Relaxed point defects in MoN2 (P-6m2)

Each is one defect in a periodic cell, named by the atoms that it adds and removes. Nearby atoms may have rearranged, and its site needn't be the most stable one. Unless it was free, the lattice is the bulk crystal's, which may come from another functional.

One interstitial Li atom (LiMo27N54), relaxed in r2SCAN with the lattice free:
82
Lattice="4.3721 7.5725 0 4.3719 -7.5724 0 -0.0001 0 -11.6404" pbc="T T T"
Mo 4.375 -2.526 -11.638
Mo 5.832 -0.003 -11.638
Mo 2.917 5.046 -11.638
N 4.336 -5.869 -10.409
N 2.916 -3.369 -10.394
N 5.832 -3.363 -10.395
N 1.461 -0.889 -10.409
N 4.379 -0.846 -10.395
N 7.286 -0.846 -10.395
N 2.957 1.703 -10.41
N 5.832 1.682 -10.394
N 4.377 4.204 -10.394
Li 1.461 0.839 -9.698
N 4.336 -5.87 -8.985
N 2.916 -3.369 -9.001
N 5.832 -3.363 -9
N 1.46 -0.889 -8.985
N 4.379 -0.846 -9
N 7.286 -0.846 -9
N 2.957 1.703 -8.986
N 5.832 1.682 -9.001
N 4.377 4.204 -9.001
Mo 4.376 -2.526 -7.757
Mo 5.832 -0.003 -7.757
Mo 4.383 2.526 -7.75
Mo 2.917 5.046 -7.757
Mo 5.832 -5.033 -7.736
Mo 2.933 -0.011 -7.736
Mo 8.732 -0.011 -7.736
Mo 7.282 2.526 -7.75
Mo 5.832 5.037 -7.75
N 4.37 -5.889 -6.506
N 2.916 -3.369 -6.51
N 5.833 -3.362 -6.508
N 1.461 -0.849 -6.506
N 4.381 -0.847 -6.508
N 7.284 -0.847 -6.508
N 2.923 1.683 -6.506
N 5.832 1.682 -6.51
N 4.377 4.204 -6.51
N 4.373 -5.891 -5.116
N 2.918 -3.368 -5.118
N 5.833 -3.366 -5.117
N 1.461 -0.846 -5.116
N 4.377 -0.845 -5.117
N 7.288 -0.845 -5.117
N 2.92 1.682 -5.116
N 5.832 1.68 -5.118
N 4.375 4.205 -5.118
Mo 2.917 -5.05 -3.877
Mo 1.46 -2.528 -3.877
Mo 4.375 -2.527 -3.877
Mo 0.003 -0.003 -3.878
Mo 2.918 -0.003 -3.877
Mo 5.832 -0.002 -3.877
Mo 1.46 2.522 -3.877
Mo 4.376 2.522 -3.877
Mo 2.918 5.046 -3.877
N 4.373 -5.891 -2.639
N 2.918 -3.368 -2.636
N 5.832 -3.366 -2.637
N 1.46 -0.846 -2.639
N 4.377 -0.845 -2.637
N 7.288 -0.845 -2.637
N 2.92 1.682 -2.639
N 5.832 1.68 -2.636
N 4.375 4.205 -2.636
N 4.37 -5.889 -1.249
N 2.916 -3.369 -1.245
N 5.832 -3.362 -1.247
N 1.461 -0.85 -1.25
N 4.381 -0.847 -1.247
N 7.284 -0.847 -1.247
N 2.922 1.683 -1.249
N 5.833 1.682 -1.245
N 4.377 4.204 -1.245
Mo 5.832 -5.033 -0.018
Mo 2.933 -0.011 -0.019
Mo 8.731 -0.011 -0.018
Mo 4.383 2.526 -0.005
Mo 7.282 2.526 -0.005
Mo 5.833 5.037 -0.005
